Relaxed point defects in FeAlSi2 (Cmcm)

Each is one defect in a periodic cell, named by the atoms that it adds and removes. Nearby atoms may have rearranged, and its site needn't be the most stable one. Unless it was free, the lattice is the bulk crystal's, which may come from another functional.

Cr in place of one Fe atom (Al16CrFe15Si32), relaxed in r2SCAN:
64
Lattice="6.9747 0 -7.0604 6.9747 0 7.0604 -6.9747 -8.3256 0" pbc="T T T"
Cr 0 -6.502 -5.295
Al 1.723 -4.618 -5.295
Fe 5.152 -2.362 -5.295
Al 6.975 -0.599 -5.295
Si 6.975 -2.922 -3.883
Si 3.476 -2.987 -3.791
Si -1.702 -7.166 -3.731
Si 1.702 -7.166 -3.731
Si 3.446 -5.414 -3.171
Si 0 -5.349 -3.209
Si 5.226 -1.246 -3.198
Si 8.724 -1.246 -3.198
Al -3.487 -7.798 -1.765
Al 3.487 -7.798 -1.765
Fe 5.284 -5.985 -1.821
Al 1.707 -3.636 -1.769
Al 5.267 -3.636 -1.762
Al 8.682 -3.636 -1.762
Fe 3.487 -1.854 -1.765
Fe 10.462 -1.854 -1.765
Al 0 -7.818 -1.694
Fe -1.69 -5.985 -1.709
Fe 1.69 -5.985 -1.709
Fe 6.975 -1.817 -1.749
Si -3.529 -5.414 -0.359
Si 3.529 -5.414 -0.359
Si 6.975 -5.349 -0.321
Si 1.749 -1.246 -0.332
Si 5.199 -1.196 -0.314
Si 8.751 -1.196 -0.314
Si 12.2 -1.246 -0.332
Si 0 -5.339 -0.239
Si -5.273 -7.166 0.2
Si 5.273 -7.166 0.2
Si 3.499 -2.987 0.261
Si 10.451 -2.987 0.261
Si -1.792 -7.081 0.368
Si 1.792 -7.081 0.368
Si 0 -2.922 0.353
Si 6.975 -2.854 0.352
Fe -3.662 -6.491 1.765
Fe 0 -6.493 1.765
Fe 3.662 -6.491 1.765
Al -1.826 -4.721 1.765
Al 1.826 -4.721 1.765
Al 5.251 -4.618 1.765
Fe 1.823 -2.362 1.765
Fe 5.161 -2.296 1.765
Fe 8.789 -2.296 1.765
Al 3.429 -0.494 1.765
Al 6.975 -0.518 1.765
Al 10.521 -0.494 1.765
Si -1.792 -7.081 3.162
Si 1.792 -7.081 3.162
Si 6.975 -2.854 3.178
Si 3.499 -2.987 3.269
Si 0 -5.339 3.769
Si 5.199 -1.196 3.844
Si 8.751 -1.196 3.844
Si 3.529 -5.414 3.889
Al 0 -7.818 5.224
Fe 1.69 -5.985 5.239
Al 5.267 -3.636 5.292
Fe 6.975 -1.817 5.279

Cr in place of one Al atom (Al15CrFe16Si32, net moment 3.3 μB), relaxed in r2SCAN:
64
Lattice="6.9747 0 -7.0604 6.9747 0 7.0604 -6.9747 -8.3256 0" pbc="T T T"
Fe 0 -6.508 -5.295
Al 1.78 -4.716 -5.295
Fe 5.14 -2.328 -5.295
Al 6.975 -0.548 -5.295
Si 6.975 -2.876 -3.89
Si -1.739 -7.121 -3.848
Si 1.739 -7.121 -3.848
Si 3.503 -3 -3.766
Si 0 -5.362 -3.28
Si 3.492 -5.437 -3.166
Si 5.224 -1.213 -3.203
Si 8.725 -1.213 -3.203
Al -3.487 -7.78 -1.765
Al 3.487 -7.78 -1.765
Fe -1.662 -5.998 -1.766
Fe 1.662 -5.998 -1.766
Fe 5.313 -5.998 -1.764
Al 1.701 -3.636 -1.788
Fe 3.487 -1.821 -1.765
Fe 6.975 -1.839 -1.752
Fe 10.462 -1.821 -1.765
Al 0 -7.838 -1.745
Al 5.274 -3.636 -1.742
Al 8.676 -3.636 -1.742
Si -3.482 -5.437 -0.364
Si 3.482 -5.437 -0.364
Si 0 -5.315 -0.266
Si 1.75 -1.213 -0.327
Si 5.241 -1.219 -0.285
Si 8.709 -1.219 -0.285
Si 12.199 -1.213 -0.327
Si 6.975 -5.362 -0.25
Si 3.472 -3 0.236
Si 10.478 -3 0.236
Si -5.236 -7.121 0.317
Si 5.236 -7.121 0.317
Si -1.711 -7.102 0.35
Si 1.711 -7.102 0.35
Si 0 -2.876 0.36
Si 6.975 -2.874 0.407
Fe -3.49 -6.49 1.765
Fe 3.49 -6.49 1.765
Fe 0 -6.367 1.765
Al -1.791 -4.672 1.765
Al 1.791 -4.672 1.765
Al 5.195 -4.716 1.765
Fe 5.098 -2.39 1.765
Fe 8.851 -2.39 1.765
Fe 1.835 -2.328 1.765
Al 3.511 -0.489 1.765
Cr 6.975 -0.506 1.765
Al 10.438 -0.489 1.765
Si 6.975 -2.874 3.123
Si -1.711 -7.102 3.18
Si 1.711 -7.102 3.18
Si 3.472 -3 3.294
Si 0 -5.315 3.796
Si 5.241 -1.219 3.815
Si 8.709 -1.219 3.815
Si 3.482 -5.437 3.894
Al 0 -7.838 5.275
Fe 1.662 -5.998 5.296
Al 5.274 -3.636 5.272
Fe 6.975 -1.839 5.283

Cr in place of one Si atom (Al16CrFe16Si31, net moment 2.4 μB), relaxed in r2SCAN:
64
Lattice="6.9747 0 -7.0604 6.9747 0 7.0604 -6.9747 -8.3256 0" pbc="T T T"
Fe 0 -6.513 -5.304
Fe 5.288 -2.332 -5.296
Al 6.975 -0.511 -5.302
Al 1.643 -4.691 -5.156
Si 3.469 -2.899 -3.911
Si -1.745 -7.092 -3.839
Si 1.745 -7.092 -3.839
Si 6.975 -2.98 -3.803
Si 3.495 -5.329 -3.297
Si 5.231 -1.222 -3.217
Si 8.718 -1.222 -3.217
Cr 0 -5.418 -3.03
Al -3.518 -7.865 -1.779
Al 3.518 -7.865 -1.779
Al 0 -7.779 -1.801
Fe 5.13 -5.986 -1.773
Al 1.777 -3.643 -1.787
Al 5.196 -3.63 -1.77
Al 8.754 -3.63 -1.77
Fe 3.473 -1.851 -1.779
Fe 10.476 -1.851 -1.779
Fe 6.975 -1.821 -1.78
Fe -1.925 -6.004 -1.733
Fe 1.925 -6.004 -1.733
Si 0 -5.4 -0.387
Si 6.975 -5.424 -0.363
Si 1.742 -1.229 -0.318
Si 5.236 -1.226 -0.339
Si 8.714 -1.226 -0.339
Si 12.207 -1.229 -0.318
Si -3.528 -5.317 -0.204
Si 3.528 -5.317 -0.204
Si 6.975 -2.994 0.232
Si -5.229 -7.102 0.328
Si -1.779 -7.108 0.321
Si 1.779 -7.108 0.321
Si 5.229 -7.102 0.328
Si 0 -2.987 0.258
Si 3.503 -2.906 0.361
Si 10.446 -2.906 0.361
Fe 0 -6.482 1.731
Al -1.717 -4.687 1.731
Al 1.717 -4.687 1.731
Fe 5.334 -2.318 1.746
Fe 8.616 -2.318 1.746
Al 6.975 -0.474 1.75
Fe -3.492 -6.5 1.775
Fe 3.492 -6.5 1.775
Fe 1.687 -2.332 1.764
Al 3.49 -0.54 1.757
Al 10.459 -0.54 1.757
Al 5.331 -4.691 1.905
Si 3.506 -2.899 3.149
Si -1.742 -7.099 3.19
Si 1.742 -7.099 3.19
Si 6.975 -3.035 3.285
Si 3.48 -5.329 3.764
Si 5.253 -1.221 3.833
Si 8.696 -1.221 3.833
Si 0 -5.417 3.883
Al 0 -7.772 5.293
Fe 1.845 -5.986 5.287
Al 5.198 -3.643 5.273
Fe 6.975 -1.818 5.292
